Relaxed crystal structures

PrAg5Al7 (Imm2), relaxed in r2SCAN:
{"group": "Imm2", "cell": {"a": 5.509, "b": 9.238, "c": 9.083}, "sites": [["Pr", "2a", 0, 0, 0], ["Ag", "2b", 0, 0.5, 0.2846], ["Ag", "8e", 0.2484, 0.2578, 0.7466], ["Al", "2a", 0, 0, 0.3551], ["Al", "2a", 0, 0, 0.6467], ["Al", "2b", 0, 0.5, 0.7244], ["Al", "4d", 0, 0.2813, 0.4947], ["Al", "4d", 0, 0.3544, 0.0042]]}

Ca3Ag4Al7 (Immm), relaxed in r2SCAN:
{"group": "Immm", "cell": {"a": 4.353, "b": 9.991, "c": 12.989}, "sites": [["Ca", "2a", 0, 0, 0], ["Ca", "4i", 0, 0, 0.3022], ["Al", "2d", 0.5, 0, 0.5], ["Al", "4h", 0, 0.2018, 0.5], ["Al", "8l", 0, 0.2812, 0.1311], ["Ag", "8l", 0, 0.3569, 0.3333]]}

SrAg10Al2 (Fmmm), relaxed in r2SCAN:
{"group": "Fmmm", "cell": {"a": 5.415, "b": 13.112, "c": 13.767}, "sites": [["Sr", "4a", 0, 0, 0], ["Ag", "8e", 0.25, 0.25, 0], ["Ag", "16m", 0, 0.1098, 0.3838], ["Ag", "16m", 0, 0.1725, 0.1771], ["Al", "8d", 0.25, 0, 0.25]]}

SrAg10Al2 (Immm), relaxed in r2SCAN:
{"group": "Immm", "cell": {"a": 9.598, "b": 9.284, "c": 5.493}, "sites": [["Sr", "2a", 0, 0, 0], ["Ag", "8k", 0.25, 0.25, 0.25], ["Ag", "4e", 0.354, 0, 0], ["Ag", "4g", 0, 0.3524, 0], ["Al", "4f", 0.2571, 0.5, 0], ["Ag", "4h", 0, 0.1904, 0.5]]}

Ca3Ag3Al8 (Immm), relaxed in r2SCAN:
{"group": "Immm", "cell": {"a": 4.401, "b": 10.127, "c": 12.664}, "sites": [["Ca", "2a", 0, 0, 0], ["Ca", "4i", 0, 0, 0.3045], ["Ag", "2d", 0.5, 0, 0.5], ["Ag", "4h", 0, 0.2035, 0.5], ["Al", "8l", 0, 0.2809, 0.1315], ["Al", "8l", 0, 0.3673, 0.3373]]}

CaLa2Ag4Al7 (Immm), relaxed in r2SCAN:
{"group": "Immm", "cell": {"a": 4.435, "b": 10.106, "c": 13.044}, "sites": [["Ca", "2a", 0, 0, 0], ["La", "4i", 0, 0, 0.3101], ["Al", "2d", 0.5, 0, 0.5], ["Al", "4h", 0, 0.2056, 0.5], ["Al", "8l", 0, 0.277, 0.1338], ["Ag", "8l", 0, 0.3588, 0.3378]]}

Ca3Ag4Al5Si2 (Immm), relaxed in r2SCAN:
{"group": "Immm", "cell": {"a": 4.313, "b": 10.248, "c": 12.446}, "sites": [["Ca", "2a", 0, 0, 0], ["Ca", "4i", 0, 0, 0.3083], ["Al", "2d", 0.5, 0, 0.5], ["Si", "4h", 0, 0.1966, 0.5], ["Al", "8l", 0, 0.2797, 0.1283], ["Ag", "8l", 0, 0.361, 0.336]]}

CaLa2Ag4Zn2Al5 (Immm), relaxed in r2SCAN:
{"group": "Immm", "cell": {"a": 4.387, "b": 10.096, "c": 13.079}, "sites": [["Ca", "2a", 0, 0, 0], ["La", "4i", 0, 0, 0.3064], ["Al", "2d", 0.5, 0, 0.5], ["Zn", "4h", 0, 0.1986, 0.5], ["Al", "8l", 0, 0.2786, 0.1241], ["Ag", "8l", 0, 0.3552, 0.3344]]}

SrAg10Al2 (P4/nmm), relaxed in r2SCAN:
{"group": "P4/nmm", "origin": 2, "cell": {"a": 9.513, "c": 5.368}, "sites": [["Sr", "2c", 0.25, 0.25, 0.2188], ["Ag", "4d", 0, 0, 0], ["Ag", "8i", 0.25, 0.0268, 0.7165], ["Ag", "8i", 0.25, 0.6023, 0.236], ["Al", "4e", 0, 0, 0.5]]}
